Relaxed crystal structures

Rb2MoO4 (Pnma), relaxed in r2SCAN+rVV10:
{"group": "Pnma", "cell": {"a": 8.043, "b": 6.212, "c": 11.016}, "sites": [["Rb", "4c", 0.0077, 0.25, 0.206], ["Rb", "4c", 0.3395, 0.25, 0.9183], ["Mo", "4c", 0.2792, 0.25, 0.578], ["O", "4c", 0.1974, 0.25, 0.4284], ["O", "4c", 0.4987, 0.25, 0.5755], ["O", "8d", 0.2048, 0.018, 0.6534]]}

NaMo2O4 (P-1), relaxed in r2SCAN+rVV10:
{"group": "P-1", "cell": {"a": 4.927, "b": 5.731, "c": 6.135, "alpha": 91.15, "beta": 104.98, "gamma": 90.51}, "sites": [["Mo", "2i", 0.2065, 0.8792, -0.01], ["Mo", "2i", 0.2033, 0.3682, -0.0109], ["O", "2i", 0.9941, 0.8855, 0.2425], ["O", "2i", 0.9794, 0.3835, 0.2315], ["O", "2i", 0.4742, 0.1267, 0.1864], ["O", "2i", 0.4662, 0.6312, 0.1687], ["Na", "2i", 0.2791, 0.1864, 0.5065]]}

NaRu2O4 (P-1), relaxed in r2SCAN+rVV10:
{"group": "P-1", "cell": {"a": 5.053, "b": 5.801, "c": 6.039, "alpha": 104.1, "beta": 97.75, "gamma": 89.96}, "sites": [["Ru", "2i", 0.2345, 0.8633, -0.0075], ["Ru", "2i", 0.2321, 0.3846, -0.0007], ["O", "2i", 0.9472, 0.9256, 0.2062], ["O", "2i", 0.9572, 0.434, 0.2246], ["O", "2i", 0.4369, 0.1695, 0.1729], ["O", "2i", 0.4581, 0.671, 0.1864], ["Na", "2i", 0.1999, 0.2427, 0.4912]]}

NaPt2O4 (P-1), relaxed in r2SCAN+rVV10:
{"group": "P-1", "cell": {"a": 5.398, "b": 6.463, "c": 5.535, "alpha": 90.04, "beta": 106.15, "gamma": 92.76}, "sites": [["Pt", "2i", 0.2458, 0.8761, -0.0035], ["Pt", "2i", 0.2532, 0.3746, 0.0004], ["O", "2i", 0.9592, 0.8817, 0.1798], ["O", "2i", 0.9913, 0.3543, 0.1961], ["O", "2i", 0.4989, 0.0946, 0.2069], ["O", "2i", 0.4537, 0.6361, 0.1696], ["Na", "2i", 0.2688, 0.1677, 0.5028]]}

NaCr2O4 (P21/m), relaxed in r2SCAN+rVV10:
{"group": "P2_1/m", "cell": {"a": 5.011, "b": 5.776, "c": 5.753, "beta": 106}, "sites": [["Cr", "2a", 0, 0, 0], ["Cr", "2e", 0.493, 0.25, -0.0121], ["O", "4f", 0.3929, 0.0025, 0.1843], ["O", "2e", 0.8801, 0.25, 0.1715], ["O", "2e", 0.1049, 0.25, 0.8192], ["Na", "2e", 0.6896, 0.25, 0.5048]]}

CaCr2O4 (Pmmn), relaxed in r2SCAN+rVV10:
{"group": "Pmmn", "origin": 2, "cell": {"a": 11.016, "b": 5.778, "c": 5.055}, "sites": [["Cr", "4c", 0, 0, 0], ["Cr", "4f", -0.0084, 0.25, 0.4941], ["O", "8g", 0.101, 0.0033, 0.3333], ["O", "4f", 0.0905, 0.25, 0.8216], ["O", "4f", -0.0985, 0.25, 0.1613], ["Ca", "2a", 0.25, 0.25, 0.5358], ["Ca", "2b", 0.25, 0.75, 0.144]]}

CaGa2O4 (Pmmn), relaxed in r2SCAN+rVV10:
{"group": "Pmmn", "origin": 2, "cell": {"a": 11.001, "b": 5.845, "c": 5.07}, "sites": [["Ga", "4c", 0, 0, 0], ["Ga", "4f", -0.014, 0.25, 0.4969], ["O", "8g", 0.1021, 0.0029, 0.3348], ["O", "4f", 0.0882, 0.25, 0.8223], ["O", "4f", -0.0959, 0.25, 0.1628], ["Ca", "2a", 0.25, 0.25, 0.5336], ["Ca", "2b", 0.25, 0.75, 0.1421]]}

BaPt2O4 (C2/m), relaxed in r2SCAN+rVV10:
{"group": "C2/m", "cell": {"a": 11.712, "b": 6.142, "c": 6.224, "beta": 100}, "sites": [["Ba", "4i", 0.2308, 0, 0.7608], ["Pt", "2a", 0, 0, 0], ["Pt", "2b", 0, 0.5, 0], ["Pt", "4h", 0, 0.2512, 0.5], ["O", "4i", 0.0526, 0, 0.33], ["O", "4i", 0.449, 0, 0.6712], ["O", "8j", 0.1126, 0.2498, 0.9926]]}

NaOs2O4 (P-1), relaxed in r2SCAN+rVV10:
{"group": "P-1", "cell": {"a": 5.535, "b": 5.587, "c": 5.82, "alpha": 105.36, "beta": 95.78, "gamma": 93.95}, "sites": [["Os", "2i", 0.2483, 0.857, 0.0049], ["Os", "2i", 0.2685, 0.4095, 0.0047], ["O", "2i", 0.9257, 0.9187, 0.1693], ["O", "2i", 0.9768, 0.4431, 0.2], ["O", "2i", 0.4488, 0.1881, 0.1735], ["O", "2i", 0.4698, 0.7089, 0.2251], ["Na", "2i", 0.1928, 0.2447, 0.4778]]}

NaRu2O4 (P-1), relaxed in r2SCAN+rVV10:
{"group": "P-1", "cell": {"a": 5.37, "b": 5.566, "c": 5.823, "alpha": 104.53, "beta": 95.94, "gamma": 92.87}, "sites": [["Ru", "2i", 0.2492, 0.8562, 0.0032], ["Ru", "2i", 0.2672, 0.4081, 0.0062], ["O", "2i", 0.9257, 0.9167, 0.172], ["O", "2i", 0.9719, 0.4375, 0.2014], ["O", "2i", 0.4444, 0.1837, 0.1781], ["O", "2i", 0.4638, 0.6995, 0.2235], ["Na", "2i", 0.1886, 0.2406, 0.482]]}

CaPt2O4 (P42/mmc), relaxed in r2SCAN+rVV10:
{"group": "P4_2/mmc", "cell": {"a": 5.649, "c": 5.668}, "sites": [["Ca", "2c", 0, 0.5, 0], ["Pt", "4j", 0.2427, 0, 0], ["O", "8n", 0.2448, 0.2448, 0.25]]}

CaGa2O4 (P21/m), relaxed in r2SCAN+rVV10:
{"group": "P2_1/m", "cell": {"a": 5.071, "b": 5.845, "c": 5.739, "beta": 106.59}, "sites": [["Ga", "2a", 0, 0, 0], ["Ga", "2e", 0.4871, 0.25, -0.03], ["O", "4f", 0.4006, 0.0036, 0.2042], ["O", "2e", 0.8788, 0.25, 0.1756], ["O", "2e", 0.1003, 0.25, 0.8072], ["Ca", "2e", 0.6949, 0.25, 0.4965]]}
